Relaxed structures: R-3c CaCO3(10-14) on R-3m KBiS2(10-11)

3 cells of CaCO3(10-14) on 4 of KBiS2(10-11), with [3-2-1-1] along [2-31-1]; the film is strained by +4.0% and −2.6% in the plane and +0.7% along its normal. The learned potential PET-MAD placed the film on the substrate, for up to three pairs of terminations. DFT then relaxed up to 6 Å on each side of the interface, with the rest of the substrate held and the rest of the film rigid, and the same atoms of each slab alone.

The interface (24 Bi, 36 C, 36 Ca, 24 K, 108 O and 48 S atoms), relaxed in r2SCAN+rVV10:
276
Lattice="-6.1618 -7.4497 0 10.2697 -7.4497 0 0 0 53.76" pbc="T T F"
Bi 4.069 -13.939 7.452
Bi 2.015 -6.49 7.452
S 2.149 -12.481 8.129
S -4.196 -5.127 8.079
S 4.02 -5.127 8.079
S 0.095 -5.032 8.129
K -0.075 -10.338 8.692
K -2.129 -2.888 8.692
K 4.185 -10.262 8.95
K 2.131 -2.813 8.95
S 2.015 -8.039 9.55
S -0.039 -0.59 9.55
S -2.03 -8.038 9.848
S 6.185 -8.038 9.848
Bi -4.001 -6.314 10.648
Bi 4.215 -6.314 10.648
Bi -0.094 -6.293 10.665
Bi 8.122 -6.293 10.665
S -2.07 -4.527 11.493
S 6.146 -4.527 11.493
S 4.113 -11.992 11.636
S 2.059 -4.542 11.636
K 2.059 -9.718 12.388
K 0.005 -2.269 12.388
K -2.057 -9.73 12.455
K 6.159 -9.73 12.455
S -4.108 -7.45 13.265
S 0 -7.45 13.265
S 4.108 -7.45 13.265
S 8.216 -7.45 13.265
Bi 4.108 -13.156 14.185
Bi -2.054 -5.707 14.185
Bi 2.054 -5.707 14.185
Bi 6.162 -5.707 14.185
S 2.054 -11.413 15.105
S 6.162 -11.413 15.105
S 0 -3.964 15.105
S 4.108 -3.964 15.105
K 0 -9.149 15.941
K 4.108 -9.149 15.941
K 8.216 -9.149 15.941
K 2.054 -1.699 15.941
S 4.108 -14.334 16.777
S -2.054 -6.884 16.777
S 2.054 -6.884 16.777
S 6.162 -6.884 16.777
Bi 2.054 -12.59 17.697
Bi -4.108 -5.141 17.697
Bi 0 -5.141 17.697
Bi 4.108 -5.141 17.697
S 0 -10.847 18.617
S 4.108 -10.847 18.617
S -2.054 -3.397 18.617
S 2.054 -3.397 18.617
K -2.054 -8.582 19.453
K 2.054 -8.582 19.453
K 6.162 -8.582 19.453
K 0 -1.133 19.453
S -4.108 -6.318 20.289
S 0 -6.318 20.289
S 4.108 -6.318 20.289
S 8.216 -6.318 20.289
Bi 4.108 -12.024 21.209
Bi -2.054 -4.574 21.209
Bi 2.054 -4.574 21.209
Bi 6.162 -4.574 21.209
S -2.054 -10.281 22.13
S 2.054 -10.281 22.13
S 6.162 -10.281 22.13
S 0 -2.831 22.13
K 8.188 -7.981 22.947
K -4.114 -7.935 22.892
K 0.064 -7.966 22.975
K 4.116 -8.017 23.098
S 4.101 -13.177 23.721
S -2.04 -5.765 23.823
S 2.108 -5.708 23.778
S 6.184 -5.716 23.928
Bi 4.17 -3.949 24.633
Bi 6.23 -11.471 24.676
Bi -0.17 -3.926 24.656
Bi 1.946 -11.335 24.766
S 2.032 -2.154 25.388
S 0.036 -9.659 25.54
S 8.17 -9.701 25.526
S 4.225 -9.742 25.868
K 10.071 -7.445 26.325
K -1.863 -7.539 26.733
K 2.03 -7.553 27.037
K 6.15 -7.295 26.956
S -4.151 -5.533 27.08
S 2.101 -12.444 27.435
S 0.023 -5.015 27.444
S 3.861 -5.011 27.489
Bi 1.952 -3.374 27.695
Bi 4.359 -11.426 27.934
O 2.716 -8.788 29.529
O -1.603 -8.032 29.56
O 7.398 -10.589 29.716
O 4.309 -13.439 29.755
O 6.343 -7.88 29.948
O 5.933 -5.665 29.96
O -1.321 -10.212 30.119
O 0.624 -1.769 30.13
Ca 0.886 -11.05 30.204
O 1.738 -6.867 30.185
O 1.607 -3.803 30.231
C -1.851 -9.058 30.308
C 1.895 -8.142 30.293
C 5.696 -6.843 30.348
Ca -0.467 -5.854 30.254
Ca -4.083 -7.193 30.414
O -2.735 -5.271 30.422
Ca 3.551 -5.013 30.405
C -3.267 -4.091 30.448
C 3.365 -13.069 30.538
Ca 8.529 -8.757 30.484
C 0.652 -3 30.513
O 3.055 -11.821 30.634
Ca 4.634 -9.557 30.649
O 4.676 -7.044 31.146
O -2.727 -8.902 31.249
O 1.21 -8.827 31.15
O 8.876 -6.504 31.224
O -0.367 -3.47 31.154
O 5.994 -11.352 31.254
O 0.555 -11.788 32.473
O -0.712 -6.649 32.491
O -4.797 -6.84 32.638
O 8.142 -9.311 32.65
O 2.926 -4.483 32.686
O 4.036 -9.303 32.808
O 0.986 -1.481 33.345
Ca 2.187 -13.249 33.392
Ca 5.977 -12.026 33.432
C -0.287 -11.432 33.377
Ca -2.905 -9.576 33.403
C 7.206 -8.93 33.445
Ca 0.752 -8.301 33.375
C -5.438 -7.668 33.388
O 2.333 -6.501 33.435
C -1.619 -6.406 33.375
C 2.174 -5.224 33.423
O 3.721 -11.399 33.536
O -0.668 -10.209 33.463
C 3.388 -10.159 33.521
O 6.842 -7.697 33.471
Ca 4.61 -7.024 33.47
O -2.041 -5.2 33.537
Ca -0.528 -3.371 33.463
O -2.077 -7.363 34.108
O 3.925 -14.676 34.188
O 2.402 -9.753 34.237
O 6.659 -9.799 34.217
O 5.418 -4.875 34.195
O 1.268 -4.689 34.171
O 1.793 -12.73 35.645
O 0.424 -7.763 35.645
O 4.613 -7.795 35.611
O -4.288 -5.311 35.611
O -0.945 -2.797 35.645
O 3.243 -2.828 35.611
C 5.074 -12.35 36.435
O 4.696 -11.117 36.415
Ca 2.484 -10.47 36.447
Ca 6.247 -9.228 36.449
O -4.205 -8.633 36.415
C 3.705 -7.383 36.435
Ca -2.653 -6.745 36.449
O 3.326 -6.15 36.415
Ca 1.114 -5.503 36.447
Ca 4.878 -4.261 36.449
C 2.336 -2.417 36.435
Ca -0.255 -0.537 36.447
O 0.272 -9.827 36.482
C -0.107 -8.592 36.465
O 7.803 -7.344 36.482
C 7.424 -6.109 36.465
O -1.097 -4.861 36.482
C -1.476 -3.626 36.465
O 4.545 -13.179 37.256
O -1.022 -8.182 37.284
O 3.175 -8.212 37.256
O 6.509 -5.699 37.284
O -2.391 -3.215 37.284
O 1.806 -3.246 37.256
O 2.38 -11.239 38.647
O 1.011 -6.273 38.647
O -0.358 -1.307 38.647
O 5.723 -8.725 38.682
O -3.178 -6.242 38.682
O 4.354 -3.759 38.682
Ca 4.014 -12.673 39.485
C 1.473 -10.828 39.472
O 5.571 -10.789 39.519
O 1.094 -9.595 39.452
C 5.191 -9.554 39.502
Ca -1.118 -8.948 39.484
O -3.329 -8.306 39.519
C 9.004 -8.345 39.472
Ca 2.645 -7.706 39.485
C -3.709 -7.071 39.502
O 8.625 -7.112 39.452
Ca 6.413 -6.465 39.484
C 0.103 -5.862 39.472
O 4.202 -5.823 39.519
O -0.275 -4.629 39.452
C 3.822 -4.587 39.502
Ca -2.487 -3.982 39.484
Ca 1.276 -2.74 39.485
O 0.943 -11.657 40.293
O 8.474 -9.174 40.293
O 4.277 -9.144 40.321
O -4.624 -6.66 40.321
O -0.426 -6.691 40.293
O 2.908 -4.177 40.321
O -1.188 -9.713 41.72
O 6.343 -7.229 41.72
O -2.557 -4.746 41.72
O 3.584 -12.109 41.762
O 2.214 -7.143 41.762
O 0.845 -2.176 41.762
O 3.387 -14.221 42.475
C 3.034 -12.986 42.523
Ca 0.499 -11.112 42.549
O 6.526 -10.5 42.535
Ca 4.276 -9.874 42.506
C -2.091 -9.271 42.524
O 2.017 -9.255 42.475
Ca 8.03 -8.629 42.549
O -2.374 -8.017 42.535
C 1.664 -8.02 42.523
Ca -4.625 -7.391 42.506
C 5.44 -6.787 42.524
Ca -0.871 -6.146 42.549
O 5.157 -5.534 42.535
Ca 2.906 -4.907 42.506
C -3.46 -4.304 42.524
O 0.648 -4.288 42.475
C 0.295 -3.053 42.523
O 2.107 -12.624 43.343
O 0.738 -7.657 43.343
O 4.825 -7.611 43.299
O -4.075 -5.128 43.299
O -0.631 -2.691 43.343
O 3.456 -2.645 43.299
O 4.213 -10.383 44.703
O -4.687 -7.899 44.703
O 2.844 -5.416 44.703
O 0.132 -10.703 44.816
O 7.663 -8.219 44.816
O -1.237 -5.736 44.816
Ca 5.546 -12.139 45.504
Ca 0.485 -8.396 45.502
Ca 4.177 -7.173 45.504
Ca 8.016 -5.912 45.502
Ca -0.884 -3.429 45.502
Ca 2.808 -2.207 45.504
C -0.637 -11.422 45.593
C 3.243 -10.303 45.565
C 6.894 -8.939 45.593
C -2.007 -6.455 45.593
C 1.874 -5.337 45.565
C 0.505 -0.37 45.565
O 7.126 -10.213 45.69
O -1.775 -7.73 45.69
O 5.756 -5.247 45.69
O 4.063 -14.117 45.76
O 2.694 -9.15 45.76
O 1.325 -4.184 45.76
O 2.913 -11.36 46.197
O 5.968 -8.371 46.244
O 1.544 -6.393 46.197
O -2.933 -5.888 46.244
O 4.598 -3.405 46.244
O 0.175 -1.427 46.197

The strained slab of R-3c CaCO3(10-14) alone (36 C, 36 Ca and 108 O atoms), relaxed in r2SCAN+rVV10:
180
Lattice="-6.1618 -7.4497 0 10.2697 -7.4497 0 0 0 30.24" pbc="T T F"
O 4.343 -13.544 6.89
O 7.395 -10.532 6.926
O 2.938 -8.6 6.873
O -1.556 -8.041 6.925
O 5.965 -5.555 6.937
O 1.61 -3.608 6.882
O -1.285 -10.252 7.335
O 6.249 -7.772 7.322
O 3.181 -11.698 7.433
O 1.808 -6.736 7.421
O -2.66 -5.293 7.366
O 0.445 -1.771 7.437
C 3.411 -12.972 7.532
C 2.023 -8.012 7.525
C 5.672 -6.64 7.544
C 0.68 -3.044 7.532
Ca 0.919 -11.011 7.602
Ca 4.755 -9.759 7.613
C -1.853 -9.114 7.55
Ca 8.457 -8.529 7.604
Ca -4.124 -7.292 7.609
Ca -0.452 -6.05 7.61
Ca 3.408 -4.808 7.607
C -3.207 -4.139 7.559
O 2.631 -13.687 8.304
O 1.246 -8.719 8.306
O -0.088 -3.765 8.309
O 6.091 -11.504 8.419
O -2.814 -9.061 8.422
O 4.702 -6.603 8.408
O 0.653 -11.762 9.755
O 4.11 -9.334 9.82
O 8.194 -9.274 9.76
O -4.777 -6.85 9.816
O -0.71 -6.79 9.764
O 2.766 -4.376 9.818
Ca 2.257 -13.275 10.561
Ca 6.018 -12.032 10.607
C -0.267 -11.406 10.587
O 3.765 -11.411 10.582
O -0.626 -10.174 10.649
C 3.486 -10.156 10.59
Ca -2.885 -9.552 10.612
C 7.266 -8.92 10.584
Ca 0.887 -8.31 10.564
C -5.407 -7.667 10.589
O 6.903 -7.688 10.637
Ca 4.645 -7.065 10.61
C -1.635 -6.438 10.591
O 2.392 -6.447 10.588
C 2.129 -5.187 10.59
Ca -0.477 -3.342 10.562
O 1.027 -1.475 10.586
O -1.994 -5.205 10.651
O 6.724 -9.806 11.345
O -2.178 -7.325 11.348
O 5.358 -4.845 11.348
O 3.952 -14.664 11.384
O 2.575 -9.71 11.386
O 1.222 -4.729 11.384
O 1.811 -12.746 12.809
O 0.442 -7.78 12.809
O 4.63 -7.811 12.775
O -4.27 -5.327 12.775
O -0.927 -2.813 12.809
O 3.261 -2.844 12.775
C 5.092 -12.366 13.599
O 4.714 -11.133 13.579
Ca 2.502 -10.486 13.611
O 0.29 -9.844 13.646
Ca 6.265 -9.244 13.613
O -4.187 -8.649 13.579
C -0.089 -8.608 13.629
C 3.723 -7.399 13.599
O 7.821 -7.36 13.646
Ca -2.636 -6.761 13.613
O 3.344 -6.166 13.579
C 7.442 -6.125 13.629
Ca 1.132 -5.519 13.611
O -1.079 -4.877 13.646
Ca 4.895 -4.278 13.613
C -1.459 -3.642 13.629
C 2.353 -2.433 13.599
Ca -0.237 -0.553 13.611
O 4.562 -13.195 14.42
O -1.004 -8.198 14.449
O 3.193 -8.228 14.42
O 6.527 -5.715 14.449
O 1.824 -3.262 14.42
O -2.373 -3.232 14.449
O 2.398 -11.256 15.812
O 5.741 -8.741 15.846
O -3.16 -6.258 15.846
O 1.029 -6.289 15.812
O 4.372 -3.775 15.846
O -0.34 -1.323 15.812
Ca 4.032 -12.689 16.65
C 1.49 -10.845 16.636
O 1.112 -9.611 16.616
Ca -1.1 -8.964 16.648
C 9.021 -8.361 16.636
Ca 2.663 -7.723 16.65
O 8.643 -7.128 16.616
Ca 6.431 -6.481 16.648
C 0.121 -5.878 16.636
O -0.257 -4.645 16.616
Ca -2.469 -3.998 16.648
Ca 1.294 -2.756 16.65
O 5.589 -10.805 16.683
C 5.209 -9.57 16.666
O -3.311 -8.322 16.683
C -3.691 -7.087 16.666
O 4.22 -5.839 16.683
C 3.84 -4.604 16.666
O 0.961 -11.674 17.457
O 4.295 -9.16 17.485
O 8.492 -9.19 17.457
O -4.606 -6.677 17.485
O -0.408 -6.707 17.457
O 2.925 -4.193 17.485
O 3.602 -12.125 18.927
O -1.17 -9.729 18.884
O 2.232 -7.159 18.927
O 6.361 -7.246 18.884
O -2.539 -4.762 18.884
O 0.863 -2.192 18.927
O 3.404 -14.237 19.639
O 2.035 -9.271 19.639
O 0.666 -4.304 19.639
C 3.052 -13.002 19.687
Ca 0.517 -11.128 19.713
O 6.544 -10.516 19.699
Ca 4.294 -9.89 19.67
C -2.073 -9.287 19.688
Ca 8.048 -8.645 19.713
O -2.356 -8.033 19.699
C 1.682 -8.036 19.687
Ca -4.607 -7.407 19.67
C 5.458 -6.803 19.688
Ca -0.853 -6.162 19.713
O 5.175 -5.55 19.699
Ca 2.924 -4.923 19.67
C -3.443 -4.32 19.688
C 0.313 -3.069 19.687
O 2.125 -12.64 20.507
O 0.756 -7.673 20.507
O 4.843 -7.628 20.463
O -4.057 -5.144 20.463
O -0.613 -2.707 20.507
O 3.474 -2.661 20.463
O 4.231 -10.399 21.867
O -4.67 -7.915 21.867
O 2.862 -5.432 21.867
O 0.15 -10.719 21.98
O 7.681 -8.235 21.98
O -1.219 -5.752 21.98
Ca 5.564 -12.155 22.668
C 3.261 -10.319 22.73
Ca 0.503 -8.412 22.666
Ca 4.195 -7.189 22.668
Ca 8.034 -5.928 22.666
C 1.892 -5.353 22.73
Ca -0.866 -3.445 22.666
Ca 2.826 -2.223 22.668
C 0.522 -0.386 22.73
C -0.619 -11.438 22.757
C 6.912 -8.955 22.757
C -1.989 -6.472 22.757
O 4.081 -14.133 22.925
O 7.144 -10.229 22.854
O 2.712 -9.166 22.925
O -1.757 -7.746 22.854
O 5.774 -5.263 22.854
O 1.343 -4.2 22.925
O 2.931 -11.376 23.361
O 5.986 -8.388 23.409
O 1.562 -6.409 23.361
O -2.915 -5.904 23.409
O 4.616 -3.421 23.409
O 0.193 -1.443 23.361
